Relaxed crystal structures

Rb2Se2O7 (C2/c), relaxed in r2SCAN:
{"group": "C2/c", "cell": {"a": 13.157, "b": 7.807, "c": 7.808, "beta": 94}, "sites": [["Rb", "8f", 0.1452, 0.854, 0.3601], ["Se", "8f", 0.1046, 0.3231, 0.3645], ["O", "4e", 0, 0.4343, 0.25], ["O", "8f", 0.173, 0.4835, 0.4342], ["O", "8f", 0.1574, 0.2059, 0.2239], ["O", "8f", 0.0561, 0.2066, 0.5102]]}

Bi2Si2O7 (P21/c), relaxed in r2SCAN:
{"group": "P2_1/c", "cell": {"a": 5.281, "b": 8.977, "c": 14.395, "beta": 113.38}, "sites": [["Bi", "4e", 0.5611, 0.7804, 0.7896], ["Bi", "4e", 0.8241, 0.6271, 0.595], ["Si", "4e", 0.7511, 0.2495, 0.0391], ["Si", "4e", 0.9083, 0.5062, 0.1817], ["O", "4e", 0.721, 0.4154, 0.0798], ["O", "4e", 0.0721, 0.2116, 0.0641], ["O", "4e", 0.6145, 0.1285, 0.0921], ["O", "4e", 0.5566, 0.2332, 0.9187], ["O", "4e", 0.7324, 0.5211, 0.2532], ["O", "4e", 0.1658, 0.3972, 0.2487], ["O", "4e", 0.0273, 0.661, 0.1603]]}

Bi2Ge2O7 (P21/c), relaxed in r2SCAN:
{"group": "P2_1/c", "cell": {"a": 5.297, "b": 9.213, "c": 14.805, "beta": 112.33}, "sites": [["Bi", "4e", 0.5597, 0.7691, 0.7975], ["Bi", "4e", 0.8393, 0.626, 0.5996], ["Ge", "4e", 0.7461, 0.2538, 0.0406], ["Ge", "4e", 0.8989, 0.5164, 0.1845], ["O", "4e", 0.6699, 0.4197, 0.0844], ["O", "4e", 0.0901, 0.233, 0.0605], ["O", "4e", 0.6239, 0.1189, 0.0997], ["O", "4e", 0.5324, 0.2339, 0.9172], ["O", "4e", 0.7292, 0.5366, 0.2658], ["O", "4e", 0.1499, 0.3882, 0.2504], ["O", "4e", 0.0525, 0.6677, 0.1595]]}

Bi2Ge2O7 (P21/c), relaxed in r2SCAN:
{"group": "P2_1/c", "cell": {"a": 7.775, "b": 9.327, "c": 9.765, "beta": 114.22}, "sites": [["Bi", "4e", 0.2374, 0.943, 0.0892], ["Bi", "4e", 0.7309, 0.4528, 0.8511], ["Ge", "4e", 0.9169, 0.7529, 0.719], ["Ge", "4e", 0.5152, 0.7762, 0.4473], ["O", "4e", 0.7515, 0.8329, 0.5501], ["O", "4e", 0.3899, 0.7598, 0.5581], ["O", "4e", 0.1345, 0.7436, 0.7008], ["O", "4e", 0.9355, 0.859, 0.8709], ["O", "4e", 0.8273, 0.5794, 0.7047], ["O", "4e", 0.4584, 0.9247, 0.3249], ["O", "4e", 0.4993, 0.6096, 0.3589]]}

Bi2Si2O7 (P-1), relaxed in r2SCAN:
{"group": "P-1", "cell": {"a": 6.852, "b": 6.988, "c": 12.397, "alpha": 94.62, "beta": 89.68, "gamma": 90.18}, "sites": [["Bi", "2i", 0.2902, 0.7134, 0.869], ["Bi", "2i", 0.0802, 0.6877, 0.1517], ["Bi", "2i", 0.2551, 0.2957, 0.3403], ["Bi", "2i", 0.3302, 0.0844, 0.6227], ["Si", "2i", 0.4258, 0.2307, 0.8926], ["Si", "2i", 0.1701, 0.1666, 0.0824], ["Si", "2i", 0.7591, 0.4136, 0.3877], ["Si", "2i", 0.8056, 0.2318, 0.6004], ["O", "2i", 0.4611, 0.0943, 0.7841], ["O", "2i", 0.2772, 0.4041, 0.8686], ["O", "2i", 0.6281, 0.3082, 0.9482], ["O", "2i", 0.3083, 0.1007, 0.9778], ["O", "2i", 0.0647, 0.9894, 0.1332], ["O", "2i", 0.996, 0.3091, 0.0451], ["O", "2i", 0.3117, 0.2887, 0.1679], ["O", "2i", 0.908, 0.3955, 0.2839], ["O", "2i", 0.5746, 0.2767, 0.3482], ["O", "2i", 0.6923, 0.6244, 0.4374], ["O", "2i", 0.875, 0.3072, 0.4838], ["O", "2i", -0.0149, 0.1603, 0.6704], ["O", "2i", 0.6483, 0.0597, 0.5718], ["O", "2i", 0.7028, 0.4057, 0.6754]]}

Bi2Ti2O7 (P21), relaxed in r2SCAN:
{"group": "P2_1", "cell": {"a": 7.776, "b": 5.581, "c": 13.135, "beta": 98.67}, "sites": [["Bi", "2a", 0.2837, 0.2891, 0.1337], ["Bi", "2a", 0.7649, 0.3288, 0.0835], ["Bi", "2a", 0.3494, 0.7046, 0.3992], ["Bi", "2a", 0.8545, 0.77, 0.4326], ["Ti", "2a", 0.0287, 0.7696, 0.1207], ["Ti", "2a", 0.5297, 0.7717, 0.127], ["Ti", "2a", 0.0617, 0.2428, 0.3176], ["Ti", "2a", 0.5895, 0.2524, 0.3272], ["O", "2a", 0.7763, 0.7393, 0.1122], ["O", "2a", 0.2749, 0.675, 0.1023], ["O", "2a", 0.0367, -0.0102, 0.015], ["O", "2a", 0.4687, -0.008, 0.0204], ["O", "2a", 0.09, 0.9647, 0.2286], ["O", "2a", 0.5217, 0.9602, 0.235], ["O", "2a", 0.0345, 0.445, 0.1907], ["O", "2a", 0.5568, 0.4372, 0.1857], ["O", "2a", 0.0899, 0.5089, 0.4163], ["O", "2a", 0.6147, 0.5355, 0.3987], ["O", "2a", 0.1263, 0.0397, 0.4337], ["O", "2a", 0.5997, 0.0507, 0.4462], ["O", "2a", 0.3278, 0.3278, 0.3082], ["O", "2a", 0.8252, 0.216, 0.3118]]}

Bi2Ti2O7 (P41212), relaxed in r2SCAN:
{"group": "P4_12_12", "cell": {"a": 7.346, "c": 10.492}, "sites": [["Bi", "8b", 0.2249, 0.0384, 0.148], ["Ti", "8b", 0.2571, -0.0028, 0.6119], ["O", "4a", 0.268, 0.268, 0], ["O", "4a", 0.5531, 0.5531, 0], ["O", "4a", 0.9568, 0.9568, 0], ["O", "8b", 0.2465, 0.241, 0.6936], ["O", "8b", 0.4273, 0.052, 0.4893]]}
